Relaxed crystal structures

Nd2Th3O9 (I-4m2), relaxed in r2SCAN:
{"group": "I-4m2", "cell": {"a": 3.963, "c": 28.104}, "sites": [["Nd", "4e", 0, 0, 0.1943], ["Th", "2a", 0, 0, 0], ["Th", "4e", 0, 0, 0.4001], ["O", "2c", 0, 0.5, 0.25], ["O", "4f", 0, 0.5, 0.0467], ["O", "4f", 0, 0.5, 0.1448], ["O", "4f", 0, 0.5, 0.5532], ["O", "4f", 0, 0.5, 0.6553]]}

Li2ThO3 (Immm), relaxed in r2SCAN:
{"group": "Immm", "cell": {"a": 3.507, "b": 9.625, "c": 4.52}, "sites": [["Th", "2a", 0, 0, 0], ["Li", "4g", 0, 0.3247, 0], ["O", "2c", 0.5, 0.5, 0], ["O", "4h", 0, 0.339, 0.5]]}

K2ThO3 (P63/mcm), relaxed in r2SCAN:
{"group": "P6_3/mcm", "cell": {"a": 6.418, "c": 6.459}, "sites": [["K", "4d", "1/3", "2/3", 0], ["Th", "2b", 0, 0, 0], ["O", "6g", 0.2656, 0, 0.25]]}

Na3ScThO5 (Cm), relaxed in r2SCAN:
{"group": "Cm", "cell": {"a": 11.263, "b": 3.409, "c": 8.178, "beta": 121.58}, "sites": [["Th", "2a", 0, 0, 0], ["Sc", "2a", 0.3853, 0, 0.5632], ["Na", "2a", 0.8021, 0, 0.1922], ["Na", "2a", 0.1867, 0, 0.775], ["Na", "2a", 0.5948, 0, 0.4143], ["O", "2a", 0.5726, 0, 0.8767], ["O", "2a", 0.4006, 0, 0.0778], ["O", "2a", 0.8159, 0, 0.6873], ["O", "2a", 0.2, 0, 0.3013], ["O", "2a", 0.9699, 0, 0.5069]]}

Na3InThO5 (Cm), relaxed in r2SCAN:
{"group": "Cm", "cell": {"a": 11.278, "b": 3.449, "c": 8.175, "beta": 120.69}, "sites": [["Th", "2a", 0, 0, 0], ["In", "2a", 0.3842, 0, 0.564], ["Na", "2a", 0.801, 0, 0.1932], ["Na", "2a", 0.1867, 0, 0.7749], ["Na", "2a", 0.5942, 0, 0.4124], ["O", "2a", 0.5777, 0, 0.8839], ["O", "2a", 0.4008, 0, 0.0744], ["O", "2a", 0.8126, 0, 0.6852], ["O", "2a", 0.1938, 0, 0.2917], ["O", "2a", 0.9753, 0, 0.5029]]}

Na2MgThO4 (P2/m), relaxed in r2SCAN:
{"group": "P2/m", "cell": {"a": 5.643, "b": 3.494, "c": 5.779, "beta": 107.99}, "sites": [["Th", "1a", 0, 0, 0], ["Mg", "1e", 0.5, 0.5, 0], ["Na", "1f", 0, 0.5, 0.5], ["Na", "1g", 0.5, 0, 0.5], ["O", "2m", 0.2731, 0, 0.7863], ["O", "2n", 0.7517, 0.5, 0.7864]]}
